Relaxed crystal structures

PbSn7Te8 (Fm-3m), relaxed in r2SCAN+rVV10:
{"group": "Fm-3m", "cell": {"a": 12.705}, "sites": [["Pb", "4a", 0, 0, 0], ["Sn", "4b", 0.5, 0.5, 0.5], ["Sn", "24d", 0, 0.25, 0.25], ["Te", "8c", 0.25, 0.25, 0.25], ["Te", "24e", 0.2527, 0, 0]]}

PbSn6GeTe8 (Fm-3m), relaxed in r2SCAN+rVV10:
{"group": "Fm-3m", "cell": {"a": 12.604}, "sites": [["Pb", "4a", 0, 0, 0], ["Ge", "4b", 0.5, 0.5, 0.5], ["Sn", "24d", 0, 0.25, 0.25], ["Te", "8c", 0.25, 0.25, 0.25], ["Te", "24e", 0.2583, 0, 0]]}

TlBiSn6Te8 (Fm-3m), relaxed in r2SCAN+rVV10:
{"group": "Fm-3m", "cell": {"a": 12.747}, "sites": [["Tl", "4a", 0, 0, 0], ["Bi", "4b", 0.5, 0.5, 0.5], ["Sn", "24d", 0, 0.25, 0.25], ["Te", "8c", 0.25, 0.25, 0.25], ["Te", "24e", 0.2549, 0, 0]]}

BiInSn6Te8 (Fm-3m), relaxed in r2SCAN+rVV10:
{"group": "Fm-3m", "cell": {"a": 12.696}, "sites": [["In", "4a", 0, 0, 0], ["Bi", "4b", 0.5, 0.5, 0.5], ["Sn", "24d", 0, 0.25, 0.25], ["Te", "8c", 0.25, 0.25, 0.25], ["Te", "24e", 0.2512, 0, 0]]}

PbSn7Te8 (Pmmm), relaxed in r2SCAN+rVV10:
{"group": "Pmmm", "cell": {"a": 4.492, "b": 8.982, "c": 12.71}, "sites": [["Pb", "1a", 0, 0, 0], ["Sn", "1e", 0, 0.5, 0], ["Sn", "1c", 0, 0, 0.5], ["Sn", "1g", 0, 0.5, 0.5], ["Sn", "4v", 0.5, 0.2504, 0.2505], ["Te", "2o", 0.5, 0.2557, 0], ["Te", "2p", 0.5, 0.2502, 0.5], ["Te", "2q", 0, 0, 0.253], ["Te", "2r", 0, 0.5, 0.2504]]}

PbSn7Te8 (R3m), relaxed in r2SCAN+rVV10:
{"group": "R3m", "cell": {"a": 4.483, "c": 89.061}, "sites": [["Pb", "3a", 0, 0, 0], ["Sn", "3a", 0, 0, 0.3757], ["Sn", "3a", 0, 0, 0.7504], ["Sn", "3a", 0, 0, 0.1251], ["Sn", "3a", 0, 0, 0.4998], ["Sn", "3a", 0, 0, 0.8745], ["Sn", "3a", 0, 0, 0.2492], ["Sn", "3a", 0, 0, 0.6238], ["Te", "3a", 0, 0, 0.6865], ["Te", "3a", 0, 0, 0.0611], ["Te", "3a", 0, 0, 0.4358], ["Te", "3a", 0, 0, 0.8105], ["Te", "3a", 0, 0, 0.1852], ["Te", "3a", 0, 0, 0.5599], ["Te", "3a", 0, 0, 0.9346], ["Te", "3a", 0, 0, 0.3092]]}
